Relaxed surfaces of Mo3W3Te8 (R3)

Miller indices refer to the conventional cell with roughly a = 10.3 Å, c = 11.8 Å. A slab's termination, or an adsorbate's site, needn't be the most stable one. Unless it was free, the lattice is the bulk crystal's, which may come from another functional.

A (10-11) slab (6 Mo, 16 Te and 6 W atoms), relaxed in r2SCAN+rVV10 with the first 10 atoms held:
28
Lattice="7.1147 0 0 -0.3159 7.1077 0 0 0 27.2817" pbc="T T F"
Te 5.693 1.3 10.936
Te 2.124 0.256 11.813
W 3.445 2.656 11.884
Te 4.812 5.031 12.155
Te 1.046 3.78 12.812
Te 4.496 2.009 14.47
Te 0.734 0.767 15.134
Mo 2.095 3.134 15.388
Te 3.414 5.534 15.471
Te -0.154 4.493 16.345
Te 4.74 2.379 7.354
Te 1.046 1.184 7.989
Mo 2.437 3.47 8.32
Te 3.746 5.876 8.353
Te 0.182 4.813 9.126
Mo 3.35 1.281 9.515
W 4.743 3.629 9.787
Mo 1.138 2.474 10.407
W 2.495 4.825 10.66
Mo 3.042 0.956 16.618
W 4.392 3.321 16.866
Mo 0.795 2.161 17.494
W 2.185 4.504 17.765
Te 5.361 0.986 18.16
W 3.105 2.321 18.943
Te 1.487 7.021 18.941
Te 4.495 4.609 19.305
Te 0.833 3.405 19.959

A (01-12) slab (9 Mo, 24 Te and 9 W atoms), relaxed in r2SCAN+rVV10 with the first 20 atoms held:
42
Lattice="7.1147 0 0 0 10.2826 0 0 0 30.2524" pbc="T T F"
W 2.816 0.877 11.856
Te 1.049 5.141 12.278
Te 4.812 6.499 12.655
Te 1.362 8.925 12.678
Te 5.128 0 13.067
Mo 3.354 4.257 13.473
Mo 2.411 6.678 14.096
Te 2.124 1.924 14.431
Te 5.693 3.284 14.517
Mo 1.133 4.489 14.94
W 4.713 5.795 15.302
Te 0.162 7.001 15.726
Te 3.73 8.357 15.813
W 3.445 3.61 16.139
W 2.5 6.018 16.763
Te 0.734 0 17.185
Te 4.496 1.357 17.563
Te 1.046 3.783 17.586
Te 4.812 5.141 17.975
Mo 3.038 9.398 18.381
Te 1.45 0.099 7.37
Te 5.074 1.272 7.701
Mo 3.675 9.38 8.603
Mo 2.789 1.504 9.241
Te 2.501 7.09 9.428
Te 6.04 8.381 9.609
Mo 1.466 9.631 10.045
W 5.069 0.594 10.392
Te 0.511 1.927 10.697
Te 4.102 3.211 10.881
W 3.718 8.717 11.269
Mo 2.129 1.567 18.972
Te 1.77 7.049 19.373
Te 5.349 8.357 19.555
Mo 0.787 9.67 19.844
W 4.377 0.658 20.191
Te 6.922 1.882 20.654
Te 3.338 3.184 20.869
W 3.077 8.785 20.99
W 2.169 0.882 21.634
Te 0.817 8.968 22.557
Te 4.397 10.198 22.888

A (11-23) slab (12 Mo, 32 Te and 12 W atoms), relaxed in r2SCAN+rVV10 with the first 28 atoms held:
56
Lattice="7.1147 0 0 0.3159 16.1859 0 0 0 29.5221" pbc="T T F"
Te 4.046 1.365 11.714
W 3.132 15.035 11.91
Te 1.677 12.655 12.017
Te 6.009 6.723 12.058
Mo 2.726 10.085 12.686
Mo 1.448 7.743 12.827
Te 5.444 13.832 12.799
Te 1.049 2.784 13.606
W 5.029 8.878 13.568
W 3.761 6.542 13.703
Te 0.478 9.898 14.338
Te 4.812 3.963 14.377
Mo 3.354 1.579 14.476
Te 2.439 15.252 14.682
Te 4.046 11.164 14.832
W 2.816 8.647 15.028
Te 1.362 6.268 15.134
Te 5.693 0.336 15.176
Mo 2.411 3.698 15.804
Mo 1.133 1.355 15.945
Te 5.128 7.444 15.916
W 4.713 2.491 16.686
Te 1.049 12.583 16.723
W 3.445 0.155 16.821
Te 0.162 3.511 17.456
Te 4.812 13.762 17.495
Mo 3.354 11.378 17.594
Te 2.124 8.864 17.799
Te 1.754 15.646 7.401
Te 5.056 0.506 8.081
Mo 3.987 14.335 8.277
Te 2.808 11.9 8.376
Te 6.349 13.078 8.936
Mo 2.776 0.246 9.605
Mo 1.776 14.128 9.723
W 5.373 15.219 10.431
Te 1.435 9.16 10.457
W 4.034 12.888 10.616
Te 0.495 0.194 11.134
Te 5.114 10.292 11.175
Mo 3.672 7.967 11.396
Te 2.484 5.516 11.498
W 2.496 2.261 18.101
Te 3.68 4.704 18.056
Te 5.675 10.032 18.394
Te 1.378 16.13 18.351
Mo 2.445 13.535 18.893
Te 4.732 1.081 19.075
Mo 1.109 11.193 19.07
W 4.699 12.299 19.785
W 3.399 9.999 19.898
Te 7.245 13.323 20.59
W 2.489 12.07 21.223
Te 3.663 14.497 21.184
Te 1.143 9.69 21.436
Te 4.723 10.778 22.13

A (2-1-13) slab (12 Mo, 32 Te and 12 W atoms), relaxed in r2SCAN+rVV10 with the first 30 atoms held:
56
Lattice="7.1147 0 0 -0.3159 16.1859 0 0 0 29.6155" pbc="T T F"
W 3.13 13.113 11.566
Mo 2.095 5.619 11.806
Mo 3.038 3.123 11.947
Te 3.414 7.739 12.934
Te 0.73 13.717 12.892
Te 4.496 15.129 12.851
Te 5.377 2.512 13.236
W 4.397 5.143 13.223
Mo 0.817 3.788 13.274
Te 6.961 6.421 13.262
Te 1.808 1.19 13.567
Te 4.18 11.398 13.606
Te 0.418 9.99 13.657
W 2.184 5.799 14.548
W 3.13 3.315 14.683
Mo 1.779 12.006 14.924
Mo 2.722 9.51 15.065
Te 0.73 3.918 16.01
Te 4.496 5.33 15.968
Te 3.098 14.126 16.052
W 4.081 11.53 16.341
Te 5.061 8.899 16.354
Mo 0.501 10.176 16.392
Te 6.645 12.808 16.38
Te 4.18 1.6 16.723
Te 1.492 7.577 16.685
Te 0.418 0.192 16.775
W 1.868 12.186 17.666
W 2.814 9.702 17.801
Mo 1.779 2.208 18.042
Te 4.449 14.747 7.335
Te 0.817 13.528 7.387
Mo 2.165 15.43 8.741
Mo 3.057 12.946 8.848
Te 3.793 1.367 9.804
Te 0.202 0.077 10.01
Te 5.422 12.283 10.099
W 4.445 14.911 10.105
Mo 0.844 13.614 10.162
Te 1.88 11.007 10.325
Te 0.721 3.677 10.54
Te 4.405 5.068 10.484
W 2.197 15.615 11.426
Mo 2.394 15.874 18.18
Te 4.19 11.63 19.093
Te 0.532 10.226 19.158
Te 3.016 4.319 19.349
W 4.054 1.705 19.443
Mo 0.465 0.389 19.506
Te 6.597 3.021 19.536
Te 4.711 15.243 19.612
Te 1.13 13.934 19.83
W 1.841 2.35 20.765
W 2.437 16.075 20.858
Te 4.081 1.806 22.239
Te 0.498 0.533 22.305
